Relaxed crystal structures

CsNa2MnO4 (I-42m), relaxed in r2SCAN+U:
{"group": "I-42m", "cell": {"a": 5.862, "c": 7.681}, "sites": [["Cs", "2a", 0, 0, 0], ["Na", "4d", 0, 0.5, 0.25], ["Mn", "2b", 0, 0, 0.5], ["O", "8i", 0.1662, 0.1662, 0.3708]]}

NaMn3O4 (I-4), relaxed in r2SCAN+U:
{"group": "I-4", "cell": {"a": 5.224, "c": 7.314}, "sites": [["Na", "2a", 0, 0, 0], ["Mn", "2b", 0, 0, 0.5], ["Mn", "2c", 0, 0.5, 0.25], ["Mn", "2d", 0, 0.5, 0.75], ["O", "8g", 0.2599, 0.2829, 0.1564]]}

MnO (Pm), relaxed in r2SCAN+U:
{"group": "Pm", "cell": {"a": 8.295, "b": 3.18, "c": 5.105, "beta": 106.31}, "sites": [["Mn", "1a", 0.8647, 0, 0.0463], ["Mn", "1a", 0.4453, 0, 0.8149], ["Mn", "1b", 0.0578, 0.5, 0.6827], ["Mn", "1b", 0.2423, 0.5, 0.2188], ["Mn", "1b", 0.6484, 0.5, 0.4129], ["O", "1a", 0.216, 0, 0.9258], ["O", "1a", 0.6384, 0, 0.1567], ["O", "1b", 1.018, 0.5, 0.2899], ["O", "1b", 0.8352, 0.5, 0.7609], ["O", "1b", 0.4344, 0.5, 0.5571]]}

CsMn2O3 (C2221), relaxed in r2SCAN+U:
{"group": "C222_1", "cell": {"a": 9.242, "b": 9.447, "c": 5.508}, "sites": [["Cs", "4b", 0, 0.6589, 0.25], ["Mn", "4a", 0.1483, 0, 0], ["Mn", "4a", 0.8262, 0, 0], ["O", "4b", 0, 0.0404, 0.25], ["O", "8c", 0.275, 0.9228, 0.2161]]}

CsMnO2 (I-4), relaxed in r2SCAN+U:
{"group": "I-4", "cell": {"a": 6.093, "c": 8.146}, "sites": [["Cs", "2b", 0, 0, 0.5], ["Cs", "2d", 0, 0.5, 0.75], ["Mn", "2a", 0, 0, 0], ["Mn", "2c", 0, 0.5, 0.25], ["O", "8g", 0.0727, 0.2448, 0.1335]]}
